Relaxed crystal structures

KCuZrTe3 (P21/m), relaxed in r2SCAN+rVV10:
{"group": "P2_1/m", "cell": {"a": 8.601, "b": 4.138, "c": 10.794, "beta": 111.62}, "sites": [["K", "2e", 0.2253, 0.25, 0.1956], ["Cu", "2e", 0.4149, 0.25, 0.8956], ["Zr", "2e", 0.8004, 0.25, 0.3301], ["Te", "2e", 0.429, 0.25, 0.6591], ["Te", "2e", 0.7418, 0.25, 0.054], ["Te", "2e", 0.9402, 0.25, 0.6285]]}
